Relaxed structures from a DFT study of these cases:
- As in place of one Si atom in the top plane of the Si-terminated MnP-type RhSi(011) surface; axes b < a < c
- As in place of one Si atom 1.4 Å below the Si-terminated MnP-type RhSi(011) surface; axes b < a < c
- As in place of one Si atom 2.6 Å below the Si-terminated MnP-type RhSi(011) surface; axes b < a < c
- As in place of one Si atom 4.2 Å below the Si-terminated MnP-type RhSi(011) surface; axes b < a < c

They can include metastable forms, forms that only their symmetry keeps from distorting, and reference structures, such as a clean host or a free molecule. Many lattices were held, and may come from another functional. Learned potentials proposed many of the starting structures, and made any amorphous part.

A slab (1 As, 32 Rh and 31 Si atoms), relaxed in rev-vdW-DF2 with the first 20 atoms held:
64
Lattice="9.0261 0 0 -2.1576 8.7645 0 0 0 23.6" pbc="T T F"
Si 0.008 1.305 5.5
Si 6.682 4.062 5.5
Si 3.442 5.688 5.5
Si 1.09 8.444 5.5
Rh -0.078 3.615 6.226
Rh 4.418 3.594 6.226
Rh -1.174 7.976 6.226
Rh 3.356 7.998 6.226
Rh 2.271 1.739 6.491
Rh 6.801 1.761 6.491
Rh 1.209 6.143 6.491
Rh 5.705 6.121 6.491
Si 4.537 1.292 7.217
Si 2.185 4.05 7.217
Si -1.054 5.675 7.217
Si 5.619 8.432 7.217
Si 1.077 0.468 8.293
Si 7.751 3.225 8.293
Si 4.511 4.85 8.293
Si 2.159 7.607 8.293
Rh 1.014 2.772 9.049
Rh 5.502 2.733 9.056
Rh -0.088 7.11 9.061
Rh 4.455 7.151 9.057
Rh 3.344 0.878 9.274
Rh 7.896 0.924 9.278
Rh 2.306 5.306 9.277
Rh 6.784 5.258 9.287
Si 5.631 0.449 9.994
Si 3.263 3.188 9.996
Si 0.043 4.826 10
Si 6.701 7.576 10.003
Si -0.21 2.383 11.102
Si 5.584 4.021 11.103
Si 3.225 6.77 11.099
Si -0.012 8.402 11.101
Rh 6.546 1.92 11.818
Rh 2.056 1.95 11.815
Rh 0.959 6.299 11.811
Rh 5.49 6.335 11.821
Rh 4.402 0.063 12.011
Rh 8.948 0.094 12.021
Rh 7.846 4.44 12.025
Rh 3.352 4.475 12.013
Si 4.312 2.37 12.781
Si 1.103 3.997 12.793
Si -1.262 6.759 12.78
Si 4.521 8.4 12.782
Si 0.953 1.502 13.992
Si 6.739 3.161 13.961
Si 4.345 5.827 13.957
Si 1.2 7.524 13.953
Rh 7.681 0.984 14.548
Rh 3.272 1.068 14.533
Rh 2.079 5.336 14.542
Rh 6.694 5.481 14.541
Rh -0.074 3.56 14.763
Rh 4.476 3.581 14.773
Rh 3.414 7.927 14.81
Rh -1.068 7.976 14.79
Si 5.689 7.49 15.309
Si 5.477 1.484 15.36
Si -0.107 5.872 15.356
As 2.199 3.063 15.777

A slab (1 As, 32 Rh and 31 Si atoms), relaxed in rev-vdW-DF2 with the first 20 atoms held:
64
Lattice="9.0261 0 0 -2.1576 8.7645 0 0 0 23.6" pbc="T T F"
Si 0.008 1.305 5.5
Si 6.682 4.062 5.5
Si 3.442 5.688 5.5
Si 1.09 8.444 5.5
Rh -0.078 3.615 6.226
Rh 4.418 3.594 6.226
Rh -1.174 7.976 6.226
Rh 3.356 7.998 6.226
Rh 2.271 1.739 6.491
Rh 6.801 1.761 6.491
Rh 1.209 6.143 6.491
Rh 5.705 6.121 6.491
Si 4.537 1.292 7.217
Si 2.185 4.05 7.217
Si -1.054 5.675 7.217
Si 5.619 8.432 7.217
Si 1.077 0.468 8.293
Si 7.751 3.225 8.293
Si 4.511 4.85 8.293
Si 2.159 7.607 8.293
Rh 1.014 2.773 9.045
Rh 5.501 2.732 9.057
Rh -0.087 7.112 9.057
Rh 4.448 7.152 9.057
Rh 3.345 0.878 9.269
Rh 7.888 0.925 9.268
Rh 2.307 5.305 9.283
Rh 6.784 5.256 9.283
Si 5.625 0.444 10.01
Si 3.275 3.189 10.001
Si 0.043 4.832 10.007
Si 6.703 7.57 9.993
Si -0.201 2.377 11.087
Si 5.604 3.994 11.116
Si 3.252 6.754 11.119
Si 0.018 8.377 11.103
Rh 2.073 1.935 11.777
Rh 6.571 1.9 11.83
Rh 0.986 6.295 11.843
Rh 5.52 6.308 11.83
Rh 8.953 0.069 11.999
Rh 7.874 4.427 12.045
Rh 3.377 4.45 12.034
Rh 4.422 0.057 12.054
Si 4.335 2.348 12.836
Si 1.122 4.008 12.789
Si -1.245 6.75 12.821
Si 4.544 8.364 12.817
As 1.04 1.357 13.994
Si 6.849 3.088 13.97
Si 4.439 5.755 13.972
Si 1.283 7.479 13.998
Rh 7.757 0.891 14.634
Rh 2.178 5.284 14.593
Rh 6.78 5.393 14.611
Rh 3.385 1.004 14.723
Rh 0.047 3.497 14.841
Rh 4.599 3.513 14.866
Rh -0.984 7.85 14.914
Rh 3.502 7.851 14.869
Si 5.594 1.417 15.392
Si 2.342 3.07 15.438
Si -0.011 5.778 15.376
Si 5.75 7.38 15.379

A slab (1 As, 32 Rh and 31 Si atoms), relaxed in rev-vdW-DF2 with the first 20 atoms held:
64
Lattice="9.0261 0 0 -2.1576 8.7645 0 0 0 23.6" pbc="T T F"
Si 0.008 1.305 5.5
Si 6.682 4.062 5.5
Si 3.442 5.688 5.5
Si 1.09 8.444 5.5
Rh -0.078 3.615 6.226
Rh 4.418 3.594 6.226
Rh -1.174 7.976 6.226
Rh 3.356 7.998 6.226
Rh 2.271 1.739 6.491
Rh 6.801 1.761 6.491
Rh 1.209 6.143 6.491
Rh 5.705 6.121 6.491
Si 4.537 1.292 7.217
Si 2.185 4.05 7.217
Si -1.054 5.675 7.217
Si 5.619 8.432 7.217
Si 1.077 0.468 8.293
Si 7.751 3.225 8.293
Si 4.511 4.85 8.293
Si 2.159 7.607 8.293
Rh 5.495 2.739 9.038
Rh 1.014 2.774 9.046
Rh 4.459 7.153 9.049
Rh -0.09 7.118 9.074
Rh 3.347 0.875 9.264
Rh 7.897 0.929 9.266
Rh 2.309 5.308 9.269
Rh 6.783 5.263 9.285
Si 5.632 0.447 9.984
Si 3.256 3.177 10.004
Si 0.042 4.822 9.987
Si 6.699 7.589 10.011
Si -0.169 2.362 11.132
Si 5.587 4.024 11.091
Si 3.239 6.777 11.099
Si -0.003 8.425 11.128
Rh 6.566 1.915 11.77
Rh 2.122 1.976 11.819
Rh 0.967 6.293 11.791
Rh 5.501 6.337 11.816
Rh 4.416 0.065 12.021
Rh 8.957 0.101 11.998
Rh 7.852 4.437 12.016
Rh 3.374 4.485 12.008
Si 1.08 3.973 12.736
Si 4.342 2.356 12.758
Si -1.264 6.774 12.762
Si 4.555 8.436 12.793
Si 6.777 3.078 13.91
Si 4.345 5.801 13.928
Si 1.158 7.535 13.894
Rh 2.052 5.37 14.48
Rh 6.702 5.441 14.494
Rh 3.238 1.049 14.554
Rh 7.682 0.982 14.761
Rh -0.073 3.518 14.794
Rh 4.539 3.541 14.766
Rh 3.406 7.906 14.771
Rh -1.056 7.936 14.851
Si 2.252 3.106 14.965
Si -0.123 5.818 15.32
Si 5.667 7.411 15.263
Si 5.434 1.435 15.37
As 0.813 1.364 15.919

A slab (1 As, 32 Rh and 31 Si atoms), relaxed in rev-vdW-DF2 with the first 20 atoms held:
64
Lattice="9.0261 0 0 -2.1576 8.7645 0 0 0 23.6" pbc="T T F"
Si 0.008 1.305 5.5
Si 6.682 4.062 5.5
Si 3.442 5.688 5.5
Si 1.09 8.444 5.5
Rh -0.078 3.615 6.226
Rh 4.418 3.594 6.226
Rh -1.174 7.976 6.226
Rh 3.356 7.998 6.226
Rh 2.271 1.739 6.491
Rh 6.801 1.761 6.491
Rh 1.209 6.143 6.491
Rh 5.705 6.121 6.491
Si 4.537 1.292 7.217
Si 2.185 4.05 7.217
Si -1.054 5.675 7.217
Si 5.619 8.432 7.217
Si 1.077 0.468 8.293
Si 7.751 3.225 8.293
Si 4.511 4.85 8.293
Si 2.159 7.607 8.293
Rh 1.009 2.771 9.048
Rh 5.502 2.732 9.064
Rh -0.088 7.114 9.061
Rh 4.452 7.15 9.057
Rh 3.351 0.875 9.282
Rh 7.894 0.92 9.285
Rh 2.299 5.305 9.272
Rh 6.783 5.263 9.273
Si 5.632 0.439 10.006
Si 3.26 3.194 9.977
Si 0.036 4.826 10.015
Si 6.708 7.572 10.011
Si -0.19 2.365 11.112
Si 5.631 4.009 11.088
Si 3.257 6.746 11.111
Si 0.015 8.371 11.117
Rh 2.058 1.93 11.813
Rh 0.985 6.28 11.844
Rh 5.523 6.296 11.842
Rh 6.598 1.887 11.853
Rh 4.444 0.017 12.048
Rh 8.974 0.06 12.045
Rh 3.343 4.473 12
Rh 7.867 4.418 12.054
Si 1.106 3.978 12.828
Si -1.237 6.73 12.825
Si 4.564 8.341 12.824
As 4.331 2.363 12.851
Si 1.025 1.372 13.998
Si 6.877 3.082 14.032
Si 4.442 5.721 13.998
Si 1.266 7.461 14.01
Rh 7.768 0.897 14.609
Rh 2.187 5.263 14.617
Rh 6.785 5.389 14.627
Rh 3.354 0.994 14.705
Rh 0.068 3.466 14.877
Rh 3.493 7.843 14.854
Rh -1.003 7.888 14.868
Rh 4.618 3.49 14.974
Si 5.6 1.38 15.448
Si 2.325 3.016 15.423
Si -0.018 5.786 15.372
Si 5.756 7.393 15.365

A slab (1 As, 32 Rh and 31 Si atoms), relaxed in rev-vdW-DF2 with the first 20 atoms held:
64
Lattice="9.0261 0 0 -2.1576 8.7645 0 0 0 23.6" pbc="T T F"
Si 0.008 1.305 5.5
Si 6.682 4.062 5.5
Si 3.442 5.688 5.5
Si 1.09 8.444 5.5
Rh -0.078 3.615 6.226
Rh 4.418 3.594 6.226
Rh -1.174 7.976 6.226
Rh 3.356 7.998 6.226
Rh 2.271 1.739 6.491
Rh 6.801 1.761 6.491
Rh 1.209 6.143 6.491
Rh 5.705 6.121 6.491
Si 4.537 1.292 7.217
Si 2.185 4.05 7.217
Si -1.054 5.675 7.217
Si 5.619 8.432 7.217
Si 1.077 0.468 8.293
Si 7.751 3.225 8.293
Si 4.511 4.85 8.293
Si 2.159 7.607 8.293
Rh 5.49 2.739 8.992
Rh 1.009 2.763 9.056
Rh -0.085 7.112 9.062
Rh 4.457 7.147 9.068
Rh 3.354 0.87 9.289
Rh 7.89 0.923 9.29
Rh 2.309 5.294 9.288
Rh 6.789 5.268 9.255
Si 5.635 0.447 10.034
Si 3.237 3.175 10.009
Si 0.036 4.818 10.032
Si 6.716 7.576 10.02
Si -0.148 2.334 11.132
As 5.656 3.934 11.128
Si 3.266 6.732 11.124
Si 0.04 8.349 11.131
Rh 6.647 1.837 11.938
Rh 2.114 1.899 11.857
Rh 1.012 6.259 11.864
Rh 5.536 6.303 11.865
Rh 4.46 0.019 12.068
Rh 8.997 0.036 12.068
Rh 3.382 4.428 12.07
Rh 7.936 4.39 12.105
Si -1.205 6.717 12.846
Si 4.35 2.297 12.879
Si 1.154 3.949 12.855
Si 4.573 8.326 12.853
Si 1.023 1.347 14.017
Si 4.453 5.736 14.022
Si 1.283 7.445 14.018
Si 6.887 3.059 14.064
Rh 2.195 5.256 14.641
Rh 6.796 5.376 14.635
Rh 7.787 0.872 14.653
Rh 3.361 0.984 14.667
Rh 0.082 3.448 14.898
Rh 4.611 3.486 14.879
Rh 3.503 7.829 14.888
Rh -0.982 7.865 14.892
Si 5.59 1.383 15.409
Si 2.342 2.999 15.407
Si 0 5.77 15.39
Si 5.774 7.381 15.398
